Relaxed surfaces of La2SnO5 (Pnma)

Miller indices refer to the conventional cell with roughly a = 11.2 Å, b = 4.0 Å, c = 11.6 Å. A slab's termination, or an adsorbate's site, needn't be the most stable one. Unless it was free, the lattice is the bulk crystal's, which may come from another functional.

A (210) slab (32 La, 80 O and 16 Sn atoms), relaxed in r2SCAN:
128
Lattice="11.7982 0 0 0 13.7201 0 0 0 27.2089" pbc="T T F"
O 2.825 6.376 7.766
O 3.074 13.236 7.766
O 6.377 5.956 7.998
O 10.436 6.196 8.046
O 11.32 12.817 7.998
O 7.261 13.056 8.046
O 8.27 2.625 8.237
O 1.143 2.899 8.232
O 9.427 9.485 8.237
O 4.756 9.759 8.232
Sn 4.523 5.723 8.511
Sn 1.376 12.583 8.511
La 3.18 1.843 8.696
La 0.721 5.18 8.719
La 2.719 8.703 8.696
La 5.179 12.04 8.719
La 8.538 4.902 8.835
La 9.16 11.762 8.835
La 10.969 1.707 8.917
La 6.729 8.567 8.917
Sn 7.365 1.097 9.057
Sn 10.333 7.957 9.057
O 5.36 0.885 9.313
O 0.539 7.745 9.313
O 3.956 4.092 9.424
O 1.943 10.952 9.424
O 9.153 0.328 9.718
O 10.615 3.898 9.714
O 8.544 7.188 9.718
O 7.083 10.758 9.714
O 1.328 0.435 9.758
O 4.571 7.295 9.758
O 7.276 1.708 11.107
O 3.147 1.874 11.072
O 1.195 5.243 11.085
O 10.421 8.568 11.107
O 2.752 8.734 11.072
O 4.704 12.103 11.085
O 7.95 4.913 11.237
O 9.747 11.773 11.237
O 11.257 1.527 11.34
O 6.441 8.387 11.34
Sn 1.378 1.132 11.697
Sn 4.521 7.993 11.697
La 3.298 4.21 11.848
La 2.601 11.07 11.848
La 5.167 0.639 11.903
La 0.732 7.499 11.903
La 9.184 0.33 12.108
La 11.011 3.953 12.063
La 8.514 7.19 12.108
La 6.686 10.813 12.063
Sn 7.318 3.408 12.307
Sn 10.379 10.268 12.307
O 5.374 3.082 12.579
O 0.525 9.942 12.579
O 3.97 6.437 12.723
O 1.929 13.297 12.723
O 9.075 2.659 12.925
O 1.358 2.796 12.906
O 10.615 6.205 12.885
O 8.623 9.519 12.925
O 4.541 9.656 12.906
O 7.082 13.065 12.885
O 4.716 0.655 14.324
O 7.257 4.065 14.303
O 3.176 4.201 14.283
O 1.183 7.515 14.324
O 10.44 10.925 14.303
O 2.723 11.061 14.283
O 9.869 0.423 14.486
O 7.828 7.283 14.486
O 11.274 3.779 14.63
O 6.424 10.639 14.63
Sn 1.419 3.452 14.902
Sn 4.48 10.312 14.902
La 5.112 2.907 15.146
La 3.285 6.53 15.1
La 0.787 9.767 15.146
La 2.614 13.39 15.1
La 11.066 6.221 15.306
La 6.631 13.082 15.306
La 9.198 2.65 15.361
La 8.5 9.51 15.361
Sn 7.277 5.728 15.512
Sn 10.42 12.588 15.512
O 5.358 5.333 15.869
O 0.542 12.193 15.869
O 2.051 1.947 15.972
O 3.848 8.807 15.972
O 7.095 1.617 16.124
O 9.046 4.986 16.137
O 1.377 5.152 16.102
O 10.603 8.477 16.124
O 8.652 11.847 16.137
O 4.522 12.012 16.102
O 4.716 2.962 17.495
O 7.227 6.425 17.451
O 3.254 6.532 17.491
O 1.184 9.822 17.495
O 10.47 13.285 17.451
O 2.645 13.392 17.491
O 9.855 2.768 17.785
O 7.842 9.628 17.785
O 11.259 5.975 17.896
O 6.438 12.835 17.896
Sn 1.466 5.763 18.151
Sn 4.433 12.623 18.151
La 5.07 5.153 18.291
La 0.83 12.013 18.291
La 2.639 1.958 18.373
La 3.26 8.818 18.373
La 6.62 1.68 18.49
La 9.079 5.017 18.513
La 11.078 8.541 18.49
La 8.618 11.877 18.513
Sn 10.422 1.137 18.698
Sn 7.276 7.997 18.698
O 7.042 3.961 18.977
O 2.371 4.235 18.972
O 10.655 10.821 18.977
O 3.528 11.095 18.972
O 4.537 0.664 19.163
O 0.478 0.904 19.211
O 1.362 7.525 19.163
O 5.421 7.764 19.211
O 8.724 0.484 19.442
O 8.973 7.344 19.442

A (103) slab (24 La, 60 O and 12 Sn atoms), relaxed in r2SCAN with the first 32 atoms held:
96
Lattice="3.9724 0 0 0 35.5708 0 0 0 26.2168" pbc="T T F"
O 0.993 9.009 11.53
O 0.993 20.358 11.597
O 0.993 32.597 11.647
La 2.979 21.931 11.898
Sn 2.979 33.171 11.894
O 2.979 5.74 12.014
O 0.993 23.385 11.964
La 2.979 10.317 12.121
O 0.993 2.222 12.595
O 0.993 26.265 12.795
La 0.993 6.916 12.872
La 0.993 30.301 12.894
O 0.993 14.433 12.965
Sn 2.979 26.867 12.962
O 2.979 28.818 13.023
O 0.993 11.392 13.149
O 2.979 34.731 13.067
O 0.993 17.305 13.194
La 2.979 3.637 13.345
La 2.979 15.823 13.323
Sn 0.993 19.256 13.254
O 2.979 31.69 13.251
O 2.979 19.858 13.421
O 2.979 8.331 13.622
La 0.993 0.236 14.096
O 0.993 4.813 14.203
Sn 0.993 12.952 14.323
O 2.979 22.738 14.252
La 0.993 24.193 14.319
O 2.979 13.526 14.57
O 2.979 25.765 14.62
O 2.979 1.543 14.687
O 0.993 21.97 7.669
O 0.993 34.028 7.863
O 0.993 9.988 7.967
Sn 2.979 22.541 8.124
La 2.979 11.404 8.281
O 0.993 12.809 8.483
La 2.979 35.117 8.503
O 0.993 16.533 8.588
O 2.979 30.732 8.555
O 0.993 27.371 9.074
La 0.993 31.901 9.089
Sn 2.979 16.464 9.166
O 2.979 24.156 9.159
O 0.993 4.012 9.363
O 2.979 18.39 9.431
La 0.993 19.718 9.36
O 0.993 0.788 9.494
O 0.993 6.796 9.453
Sn 0.993 8.749 9.516
O 2.979 21.112 9.509
La 2.979 28.664 9.602
La 2.979 5.268 9.716
O 2.979 9.34 9.729
O 2.979 33.374 9.932
La 0.993 25.418 10.235
Sn 0.993 2.411 10.579
O 2.979 12.172 10.576
La 0.993 13.505 10.612
O 2.979 15.224 10.632
O 0.993 29.841 10.661
O 2.979 2.98 10.874
O 2.979 26.467 11.013
O 0.993 19.656 15.204
O 0.993 7.573 15.343
Sn 2.979 8.141 15.638
O 2.979 16.283 15.556
O 0.993 30.9 15.584
La 2.979 32.618 15.605
O 0.993 33.952 15.64
La 2.979 20.706 15.981
O 0.993 12.75 16.284
O 0.993 1.213 16.488
La 0.993 5.285 16.501
La 0.993 17.459 16.614
Sn 2.979 1.804 16.7
O 2.979 9.764 16.723
O 0.993 25.012 16.708
O 2.979 3.757 16.764
O 0.993 27.733 16.786
O 2.979 6.54 16.854
La 2.979 26.405 16.857
La 2.979 14.222 17.128
O 2.979 18.753 17.143
O 0.993 21.968 17.058
Sn 0.993 29.659 17.05
O 2.979 29.59 17.628
La 0.993 11.007 17.713
O 0.993 15.391 17.662
O 2.979 33.314 17.734
La 0.993 34.719 17.936
Sn 0.993 23.583 18.093
O 2.979 0.565 18.25
O 2.979 12.096 18.354
O 2.979 24.153 18.548

A (211) slab (32 La, 80 O and 16 Sn atoms), relaxed in r2SCAN:
128
Lattice="12.449 0 0 -2.5352 13.4839 0 0 0 29.1113" pbc="T T F"
O 8.694 1.001 7.861
La 4.334 13.12 8.252
O 8.806 4.362 8.416
O 6.295 1.754 8.849
O 10.407 8.241 8.818
O 9.297 11.599 8.928
O -0.039 1.543 8.984
Sn 8.101 2.63 8.977
La 8.69 6.605 9.202
La 7.94 13.425 9.29
O 1.757 9.19 9.6
O 3.237 2.517 9.708
O 0.736 5.379 9.669
O 5.787 12.378 9.679
La 11.393 3.831 9.835
Sn 9.63 9.902 9.786
O 8.004 8.732 9.911
Sn 1.595 1.499 10.012
O 9.708 2.159 10.112
La -0.164 7.552 10.102
O 2.881 12.736 10.126
O 10.428 5.928 10.505
La 0.877 11.357 10.546
La 2.682 4.715 10.704
O -0.978 9.921 10.691
O 7.256 3.131 10.899
Sn 3.192 8.783 10.869
O 5.037 9.31 10.909
La 5.196 1.63 11.023
O -0.253 13.467 11.026
O 7.294 6.345 11.217
O 0.939 2.931 11.254
O 2.662 7.048 11.574
La 4.716 11.842 11.674
O 10.438 0.054 11.757
O 4.795 4.016 11.81
O 8.992 10.414 11.789
O 2.629 10.33 12.026
Sn 6.655 4.709 12.083
La 7.125 8.701 12.071
O 10.996 3.627 12.247
La 9.029 2.016 12.388
O 6.988 0.627 12.545
O -0.437 7.549 12.507
La 10.104 5.926 12.902
O 6.591 10.974 12.948
O 0.387 11.357 12.865
Sn 8.325 12.016 12.89
O 2.035 4.628 12.98
Sn 0.327 3.562 13.124
O 8.288 4.245 13.164
La -1.5 9.662 13.163
O 4.141 1.451 13.402
O 9.109 8.03 13.509
La 2.145 0.07 13.583
O 10.134 12.008 13.737
La 1.5 6.898 13.815
O 5.941 5.242 13.984
Sn 2.008 10.852 13.954
O 3.856 11.56 14.111
O 0.908 2.107 14.27
La 3.944 3.691 14.337
O -0.311 5.129 14.291
O 5.913 8.513 14.338
La 5.969 0.513 14.774
O 9.006 2.097 14.842
O 1.466 9.176 14.774
O 7.69 12.559 14.82
O 3.522 6.128 15
O 1.438 12.446 15.127
Sn 5.37 6.837 15.157
La 5.879 10.79 15.296
O 9.694 5.681 15.374
La 7.769 4.135 15.528
O -1.73 9.658 15.602
O 5.773 2.754 15.709
La 8.878 8.027 15.948
O -0.909 13.443 15.948
Sn 9.587 0.643 15.987
O 5.344 13.06 16.131
Sn -0.946 5.672 16.222
O 6.992 6.332 16.246
O 0.787 6.715 16.164
La 9.724 11.763 16.21
O 2.926 3.577 16.566
O 7.816 10.14 16.604
La 0.885 2.188 16.724
O 11.367 0.578 16.865
La 0.254 8.988 17.041
Sn 0.723 12.98 17.028
O 4.75 7.358 17.085
O 5.119 0.188 17.301
O 10.836 7.274 17.322
O -0.525 4.15 17.354
La 2.663 5.847 17.437
O 4.717 10.64 17.537
O 8.975 1.274 17.858
O 0.084 11.343 17.894
La 4.718 2.575 18.088
O 7.631 4.222 18.085
O 2.658 1.074 18.212
O 2.342 8.379 18.202
Sn 4.186 8.905 18.242
O 8.357 7.768 18.421
La 4.697 12.973 18.408
La 6.501 6.332 18.565
O 9.4 11.761 18.606
O 0.206 2.046 18.999
O 4.497 4.953 18.985
La 7.542 10.136 19.009
Sn 8.319 2.705 19.099
O -0.625 8.956 19.2
La 10.97 0.373 19.276
Sn 10.198 7.786 19.325
O 6.677 1.688 19.403
O 1.591 5.31 19.432
O 6.642 12.309 19.443
O 5.621 8.499 19.511
La -0.561 4.264 19.822
La -1.312 11.083 19.909
Sn 1.813 1.575 20.134
O 9.953 2.662 20.127
O 10.53 6.09 20.183
O 3.619 2.451 20.262
O 9.42 9.448 20.293
O -1.428 13.327 20.695
La 3.045 4.569 20.859
O 1.22 3.204 21.251

A (311) slab (32 La, 80 O and 16 Sn atoms), relaxed in r2SCAN:
128
Lattice="12.449 0 0 -3.8028 15.896 0 0 0 27.0198" pbc="T T F"
O -0.761 4.77 8.071
O 9.939 0.932 8.397
O 3.024 5.972 8.593
O 6.05 13.406 8.585
La 9.899 3.195 8.76
O 9.195 5.569 8.843
Sn -1.524 6.458 8.831
O 4.38 9.619 8.778
La 2.344 8.52 9.069
La 3.896 11.977 9.187
O 0.262 7.075 9.319
O 1.779 10.688 9.344
O 3.623 14.416 9.335
Sn 5.434 15.214 9.286
O 1.958 2.243 9.382
La 1.227 4.438 9.394
O -2.675 14.175 9.532
O 6.348 6.423 9.791
La 0.164 0.708 9.929
Sn 4.5 5.875 9.861
O 8.503 10.447 9.918
La 7.717 12.736 10.017
O 0.641 15.329 10.014
O 11.637 2.891 10.17
La 6.068 9.112 10.203
O 10.193 7.575 10.391
La 3.943 1.779 10.485
Sn -1.001 14.386 10.489
O 7.081 15.073 10.495
O 8.504 3.498 10.698
O 5.696 11.42 10.664
O 3.968 7.566 10.787
O 3.939 4.277 10.852
O 8.5 0.294 11.111
La 8.305 5.939 11.141
Sn 9.484 9.399 11.229
O 2.16 0.149 11.43
O 1.644 8.653 11.417
O 2.941 12.388 11.365
La 0.965 11.016 11.511
La 2.66 14.763 11.506
O 6.029 1.397 11.712
O 0.829 5.012 11.676
O 7.91 8.235 11.674
O -0.412 13.051 11.768
Sn 7.903 2.08 11.926
La -0.224 7.188 11.989
O -1.121 9.546 11.952
O -0.194 1.022 12.327
O 7.66 13.211 12.444
La 11.384 3.404 12.506
Sn 3.327 8.467 12.524
O 5.19 9.198 12.53
O 3.27 2.209 12.694
O 10.357 5.602 12.663
La 4.754 11.756 12.84
La 6.454 15.432 12.789
O 9.553 1.896 13.062
La 2.791 4.604 13.092
O 8.941 10.268 13.079
Sn 1.61 1.162 13.154
O 7.071 6.207 13.302
O 4.545 14.109 13.272
O 2.759 10.235 13.377
O 7.155 2.986 13.642
O 2.843 7.014 13.718
O 1.566 15.008 13.748
O 0.973 2.953 13.941
La 7.123 8.617 13.927
Sn 8.303 12.059 13.866
O 0.36 11.325 13.958
La 5.16 1.465 14.18
La -0.343 13.685 14.231
O 6.644 11.012 14.325
O -0.443 7.619 14.357
O 4.724 4.023 14.49
Sn 6.587 4.754 14.496
La -1.47 9.817 14.514
O 2.254 0.01 14.576
O -2.341 12.199 14.693
La 10.138 6.033 15.03
O 11.035 3.675 15.068
Sn 2.011 11.141 15.094
O 10.326 0.17 15.252
O 2.004 4.986 15.346
O 9.085 8.209 15.343
O 3.885 11.824 15.308
La 8.949 2.206 15.509
La 3.451 14.354 15.514
O 8.27 4.568 15.603
O 7.754 13.072 15.59
O 6.973 0.834 15.655
Sn 0.429 3.822 15.791
La 1.609 7.282 15.879
O 1.414 12.927 15.909
O 5.946 5.655 16.233
O 5.974 8.944 16.168
O 1.41 9.723 16.322
O 4.218 1.801 16.355
La 5.97 11.442 16.535
O -0.97 14.044 16.525
Sn 7.112 14.732 16.531
O -0.279 5.646 16.629
La 3.846 4.11 16.816
O -1.724 10.331 16.85
La 2.197 0.486 17.003
O 5.47 13.788 17.006
O 1.41 2.774 17.102
La -2.699 12.513 17.091
O 3.566 6.798 17.229
Sn 5.414 7.346 17.158
O 8.786 14.942 17.488
La 8.687 8.783 17.625
O 7.956 10.978 17.638
O 8.134 2.533 17.676
O 9.652 6.146 17.701
Sn 0.677 13.903 17.734
O 2.488 14.701 17.685
La 6.018 1.244 17.833
La 7.569 4.701 17.95
O 5.534 3.602 18.242
Sn -1.011 6.763 18.189
O 0.719 7.652 18.177
La 0.015 10.026 18.26
O 6.89 7.249 18.426
O 0.061 15.711 18.435
O -0.025 12.289 18.623
O -1.775 8.451 18.949

A (001) slab (8 La, 20 O and 4 Sn atoms), relaxed in r2SCAN with the first 12 atoms held:
32
Lattice="3.9724 0 0 0 11.1857 0 0 0 27.2669" pbc="T T F"
La 0.993 7.061 11.595
O 2.979 8.644 11.832
O 0.993 2.541 12.89
La 2.979 4.124 13.128
O 0.993 5.519 13.548
O 0.993 8.511 13.719
Sn 2.979 9.134 13.761
O 2.979 10.995 14.351
La 0.993 1.165 14.965
O 2.979 2.595 15.088
O 2.979 8.188 15.533
La 0.993 6.758 15.657
O 2.979 8.5 7.635
Sn 0.993 7.857 7.871
O 0.993 5.97 8.434
La 2.979 4.534 9.13
O 0.993 3.245 9.237
O 0.993 8.696 9.702
La 2.979 10.054 10
O 0.993 0.233 10.407
Sn 0.993 2.139 10.927
O 2.979 2.702 10.95
O 2.979 5.72 11.101
O 2.979 5.359 16.151
O 0.993 2.956 16.854
Sn 2.979 3.537 16.883
O 0.993 11.143 17.005
O 0.993 8.227 17.62
La 2.979 9.529 17.616
O 2.979 2.81 18.718
La 0.993 1.315 18.88
O 2.979 0.005 19.257

A (101) slab (16 La, 40 O and 8 Sn atoms), relaxed in r2SCAN with the first 40 atoms held:
64
Lattice="3.9724 0 0 0 16.2579 0 0 0 34.3363" pbc="T T F"
O 0.993 5.091 12.239
O 2.979 13.322 12.347
La 2.979 10.843 12.571
O 2.979 8.368 12.81
O 0.993 0.194 13.409
La 0.993 13.977 13.648
O 0.993 11.498 13.872
O 2.979 3.471 13.98
O 0.993 7.274 14.293
La 2.979 1.088 14.531
La 0.993 4.735 14.703
Sn 2.979 7.733 14.716
O 2.979 14.893 14.96
O 2.979 5.997 15.688
O 2.979 9.442 15.661
O 0.993 1.575 15.937
La 0.993 10.82 16.223
O 0.993 13.432 16.161
Sn 2.979 13.831 16.643
O 0.993 4.365 17.161
O 2.979 11.893 17.175
Sn 0.993 2.427 17.694
La 2.979 5.438 18.114
O 2.979 2.825 18.175
O 2.979 14.683 18.399
O 0.993 10.261 18.648
O 0.993 6.816 18.675
O 0.993 1.365 19.376
Sn 0.993 8.524 19.62
La 2.979 11.523 19.634
La 0.993 15.17 19.805
O 2.979 8.984 20.043
O 0.993 12.787 20.357
O 2.979 4.76 20.464
La 2.979 2.281 20.689
O 2.979 16.064 20.927
O 0.993 7.89 21.526
La 0.993 5.415 21.765
O 0.993 2.936 21.989
O 2.979 11.167 22.097
O 0.993 12.511 9.28
O 0.993 8.535 9.458
Sn 0.993 10.491 9.669
O 2.979 10.991 10.024
La 2.979 13.624 10.039
O 0.993 15.214 10.518
O 0.993 2.569 10.744
Sn 0.993 0.699 11.446
La 2.979 3.656 11.61
La 0.993 7.658 11.643
O 0.993 10.013 11.638
O 2.979 1.145 11.891
O 0.993 15.113 22.446
O 2.979 6.245 22.698
La 2.979 8.6 22.694
La 0.993 12.602 22.727
Sn 2.979 15.559 22.89
O 2.979 13.689 23.592
O 2.979 1.044 23.818
La 0.993 2.634 24.297
O 0.993 5.267 24.313
Sn 2.979 5.767 24.667
O 2.979 7.723 24.878
O 2.979 3.747 25.056

A (104) slab (32 La, 80 O and 16 Sn atoms), relaxed in r2SCAN with the first 53 atoms held:
128
Lattice="3.9724 0 0 0 46.2723 0 0 0 28.7843" pbc="T T F"
O 2.979 41.239 12.259
Sn 0.993 8.539 12.412
O 2.979 26.454 12.408
O 0.993 3.708 12.511
O 0.993 6.589 12.508
O 2.979 9.152 12.53
O 0.993 32.524 12.593
La 2.979 5.122 12.756
Sn 2.979 33.116 12.792
O 0.993 0.692 12.938
La 0.993 42.48 13.021
O 2.979 12.089 13.128
La 0.993 13.545 13.077
O 0.993 37.779 13.121
O 2.979 15.136 13.251
O 0.993 20.32 13.524
O 0.993 23.367 13.647
La 2.979 21.912 13.698
O 2.979 43.95 13.654
O 2.979 34.765 13.837
La 2.979 39.249 13.755
Sn 0.993 2.34 13.983
La 0.993 30.335 14.02
O 2.979 2.932 14.183
O 0.993 26.304 14.245
O 2.979 28.867 14.267
O 2.979 31.748 14.264
O 0.993 9.002 14.367
Sn 2.979 26.918 14.363
O 0.993 40.49 14.516
La 0.993 35.919 14.776
La 2.979 10.353 14.851
O 2.979 5.782 15.111
Sn 0.993 19.355 15.264
O 2.979 37.27 15.26
O 0.993 14.524 15.363
O 0.993 17.405 15.36
O 2.979 19.968 15.383
O 0.993 43.34 15.445
La 2.979 15.938 15.608
Sn 2.979 43.932 15.644
O 0.993 11.508 15.79
La 0.993 7.023 15.873
La 0.993 24.361 15.929
O 0.993 2.322 15.973
O 2.979 22.905 15.98
O 2.979 25.952 16.103
O 0.993 31.136 16.376
O 2.979 8.494 16.506
La 2.979 32.728 16.55
O 0.993 34.183 16.5
La 2.979 3.793 16.607
O 2.979 45.581 16.689
O 0.993 45.102 7.89
La 2.979 0.308 8.117
O 0.993 1.661 8.147
O 0.993 4.999 8.321
O 2.979 7.4 8.366
La 0.993 9.044 8.43
O 2.979 10.238 8.552
Sn 2.979 5.503 8.681
O 0.993 33.66 8.702
La 2.979 34.799 9.261
O 0.993 21.59 9.511
Sn 0.993 44.023 9.542
O 2.979 30.441 9.625
O 0.993 42.071 9.648
O 0.993 39.294 9.749
O 2.979 44.629 9.725
Sn 2.979 22.221 9.884
La 2.979 40.578 10.007
La 0.993 2.726 10.14
La 0.993 31.642 10.088
O 0.993 36.1 10.148
O 2.979 1.316 10.308
O 2.979 4.426 10.3
O 0.993 27.091 10.389
O 0.993 9.467 10.649
La 2.979 11.21 10.829
La 2.979 28.451 10.812
O 2.979 33.167 10.819
O 2.979 23.882 10.859
O 0.993 12.5 11.019
Sn 0.993 37.806 11.098
O 0.993 15.823 11.227
La 0.993 19.565 11.329
O 2.979 38.394 11.345
O 2.979 18.103 11.364
O 2.979 20.882 11.397
O 0.993 44.444 11.527
Sn 2.979 16.183 11.615
La 0.993 25.284 11.749
O 0.993 29.686 11.78
La 2.979 45.787 12.023
Sn 0.993 13.162 16.831
La 0.993 41.141 16.77
O 2.979 13.719 17.014
O 2.979 42.412 16.972
O 0.993 5.036 17.085
O 0.993 37.084 17.081
O 0.993 19.917 17.171
O 2.979 39.633 17.171
Sn 2.979 37.68 17.251
La 0.993 0.653 17.532
O 2.979 16.574 17.819
La 2.979 21.038 17.867
Sn 0.993 30.095 18.016
O 2.979 1.777 18.071
O 0.993 25.403 18.226
O 0.993 28.169 18.241
La 2.979 26.736 18.29
O 2.979 30.394 18.423
O 0.993 8.053 18.477
Sn 2.979 8.67 18.46
O 2.979 33.667 18.606
La 0.993 35.094 18.667
O 0.993 13.078 18.81
La 0.993 17.865 18.767
O 0.993 22.419 18.786
O 2.979 36.538 18.875
O 2.979 19.191 19.183
La 2.979 14.707 19.499
O 2.979 10.137 19.692
Sn 0.993 24.085 19.749
O 0.993 15.864 19.963
O 2.979 24.714 20.126
La 0.993 11.617 20.516
O 2.979 12.687 20.994

A (013) slab (32 La, 80 O and 16 Sn atoms), relaxed in r2SCAN:
128
Lattice="11.1857 0 0 0 16.7696 0 0 0 28.9684" pbc="T T F"
O 8.338 0.393 8.137
O 8.44 8.778 8.137
O 11.163 2.321 8.881
La 1.44 4.043 8.892
O 5.616 10.706 8.881
La 4.153 12.428 8.892
La 9.775 7.179 9.119
La 7.003 15.564 9.119
Sn 9.509 1.387 9.296
Sn 7.27 9.771 9.296
O 11.106 5.346 9.907
O 5.672 13.731 9.907
O 2.49 2.68 10.314
O 2.771 5.371 10.26
O 3.103 11.065 10.314
O 2.822 13.756 10.26
O 8.493 2.586 10.462
O 10.987 8.324 10.519
O 8.285 10.971 10.462
O 5.791 16.709 10.519
O 10.318 0.074 10.557
O 6.461 8.459 10.557
O 8.394 6.285 10.658
O 8.385 14.67 10.658
La 1.102 1.181 11.603
O 5.396 3.719 11.624
Sn 3.494 3.956 11.576
La 1.347 6.784 11.621
La 4.491 9.566 11.603
O 0.197 12.104 11.624
Sn 2.099 12.341 11.576
La 4.246 15.169 11.621
La 9.541 4.366 11.761
La 7.237 12.751 11.761
La 6.634 1.814 11.856
La 10.144 10.199 11.856
Sn 7.376 7.307 12.012
Sn 9.403 15.692 12.012
O 8.198 0.227 12.902
O 11.109 2.665 12.879
O 2.964 8.21 12.86
O 8.581 8.612 12.902
O 5.669 11.05 12.879
O 2.629 16.595 12.86
O 2.838 2.532 12.958
O 2.901 5.283 12.997
O 11.114 5.675 13.022
O 2.755 10.917 12.958
O 2.692 13.668 12.997
O 5.664 14.06 13.022
O 5.797 7.872 13.062
O 10.982 16.257 13.062
O 8.146 3.131 13.354
O 8.088 5.861 13.356
O 8.633 11.516 13.354
O 8.69 14.246 13.356
O 5.402 0.599 13.641
O 0.191 8.984 13.641
Sn 3.582 1.056 14.19
Sn 2.011 9.441 14.19
La 1.403 4.045 14.446
La 4.307 6.642 14.426
La 4.19 12.43 14.446
La 1.286 15.027 14.426
La 9.782 1.433 14.522
La 9.9 7.22 14.542
La 6.996 9.818 14.522
La 6.879 15.605 14.542
Sn 7.603 4.422 14.779
Sn 9.175 12.807 14.779
O 5.783 4.878 15.327
O 10.995 13.263 15.327
O 3.04 2.347 15.615
O 2.495 8.001 15.612
O 2.553 10.732 15.615
O 3.098 16.386 15.612
O 0.204 5.991 15.907
O 5.521 8.187 15.947
O 5.389 14.375 15.907
O 0.072 16.572 15.947
O 8.285 0.194 15.972
O 8.348 2.946 16.011
O 8.493 8.579 15.972
O 8.431 11.331 16.011
O 0.077 2.812 16.089
O 2.988 5.25 16.067
O 8.557 5.652 16.108
O 5.516 11.197 16.089
O 2.605 13.635 16.067
O 8.222 14.037 16.108
Sn 1.783 6.555 16.957
Sn 3.81 14.94 16.957
La 4.552 3.663 17.113
La 1.041 12.048 17.113
La 1.644 1.112 17.207
La 3.948 9.496 17.207
O 5.789 1.758 17.345
La 6.94 7.078 17.347
O 10.989 10.143 17.345
La 9.838 15.463 17.347
Sn 7.692 1.522 17.393
La 10.084 4.296 17.366
Sn 9.087 9.907 17.393
La 6.695 12.681 17.366
O 2.801 7.577 18.31
O 2.792 15.962 18.31
O 0.868 5.404 18.411
O 5.395 5.538 18.45
O 4.725 13.789 18.411
O 0.198 13.923 18.45
O 2.692 2.892 18.506
O 2.9 11.276 18.506
O 8.414 0.106 18.708
O 8.696 2.798 18.655
O 8.364 8.491 18.708
O 8.082 11.183 18.655
O 0.08 0.131 19.062
O 5.513 8.516 19.062
Sn 1.677 4.091 19.672
Sn 3.916 12.476 19.672
La 4.182 6.683 19.85
La 1.41 15.068 19.85
La 9.746 1.435 20.076
O 0.023 3.156 20.087
La 7.033 9.82 20.076
O 5.57 11.541 20.087
O 2.848 5.084 20.831
O 2.745 13.469 20.831

A (212) slab (32 La, 80 O and 16 Sn atoms), relaxed in r2SCAN with the first 66 atoms held:
128
Lattice="13.7201 0 0 4.6006 13.4593 0 0 0 29.9137" pbc="T T F"
La 4.226 11.892 12.038
Sn 8.063 6.464 12.167
O 12.223 0.634 12.337
O 8.77 11.012 12.458
O 15.63 11.402 12.672
La 9.783 0.088 12.839
O 9.58 5.428 12.828
La 15.398 6.856 12.768
O 7.664 8.291 12.847
Sn 7.998 12.83 12.83
O 8.525 2.23 12.996
O 14.216 9.123 13.054
O 6.405 5.895 13.29
O 12.096 12.788 13.349
La 6.238 1.471 13.506
Sn 12.623 2.188 13.514
O 12.957 6.727 13.498
O 11.041 9.59 13.517
La 5.223 8.161 13.577
O 4.991 3.616 13.673
O 11.851 4.006 13.887
O 3.797 0.924 14.007
Sn 12.558 8.554 14.177
La 2.675 3.126 14.307
O 4.181 11.272 14.441
O 2.936 8.139 14.491
La 8.786 9.726 14.543
O 10.965 1.546 14.597
La 9.535 3.733 14.64
O 7.356 11.913 14.586
O 14.14 2.187 14.743
O 15.385 5.321 14.693
La 15.646 10.333 14.877
Sn 5.763 4.905 15.006
O 14.524 12.535 15.176
O 6.47 9.454 15.297
O 13.33 9.844 15.511
La 13.098 5.298 15.607
O 7.28 3.87 15.667
O 5.363 6.733 15.686
Sn 5.698 11.271 15.669
La 12.083 11.988 15.678
O 6.224 0.671 15.835
O 11.916 7.564 15.893
O 4.104 4.337 16.129
O 9.796 11.23 16.188
O 10.657 5.168 16.337
La 8.538 13.372 16.344
Sn 10.323 0.63 16.353
La 2.922 6.603 16.416
O 8.741 8.031 16.356
O 2.691 2.057 16.511
O 9.551 2.447 16.726
O 6.097 12.825 16.846
Sn 10.258 6.995 17.016
La 14.095 1.568 17.146
O 14.356 6.58 17.33
O 15.601 9.714 17.28
La 6.485 8.167 17.382
O 5.056 10.355 17.425
O 13.265 13.447 17.436
La 7.235 2.175 17.479
O 13.085 3.762 17.532
O 11.84 0.628 17.582
La 13.345 8.774 17.716
Sn 3.462 3.347 17.845
O 15.528 12.885 8.005
O 4.211 10.124 8.064
Sn 16.99 11.73 8.529
O 4.094 1.166 9.035
La 13.359 12.981 9.036
O 7.555 1.551 9.104
O 0.868 2.476 9.4
La 2.059 0.492 9.504
O 18.133 13.08 9.478
O 11.122 12.552 9.671
Sn 5.789 0.946 9.969
La 3.902 8.651 10.034
La 12.024 1.643 10.084
O 16.393 10.906 10.247
O 10.864 3.61 10.43
O 9.877 0.868 10.557
La 8.549 3.035 10.714
O 7.416 5.349 10.691
O 15.473 8.399 10.745
O 13.313 11.207 10.694
Sn 14.835 3.824 10.784
O 14.09 5.602 10.93
O 6.114 2.575 11.164
Sn 14.809 10.144 11.375
La 5.075 4.689 11.562
O 6.445 13.167 11.645
O 4.035 6.81 11.71
O 4.819 9.69 11.733
O 5.08 0.072 11.753
O 13.29 3.055 11.79
O 2.758 3.826 11.81
La 11.013 11.388 11.788
La 11.852 5.207 11.882
O 12.277 10.964 17.948
O 4.133 7.92 18.207
O 11.112 8.356 18.278
O 4.979 2.269 18.447
O 2.902 5.13 18.388
Sn 3.463 9.746 18.449
O 9.432 5.87 18.483
La 9.826 10.374 18.473
O 8.495 12.595 18.548
La 10.767 3.997 18.55
O 7.49 9.801 18.687
O 1.819 2.637 18.942
La 6.273 11.831 19.135
O 0.351 0.363 19.219
La 14.376 4.821 19.241
Sn 12.596 12.542 19.226
O 7.157 0.934 19.436
O 17.5 11.095 19.792
La 16.295 13.44 19.958
La 4.916 0.418 20.127
O 10.813 11.92 20.067
O 14.282 12.337 20.136
O 10.942 2.259 20.242
O 12.254 4.793 20.197
Sn 1.151 1.547 20.67
O 2.691 0.372 20.978
O 14.474 3.419 21.274
O 13.131 1.077 21.652
La 12.193 3.199 21.785
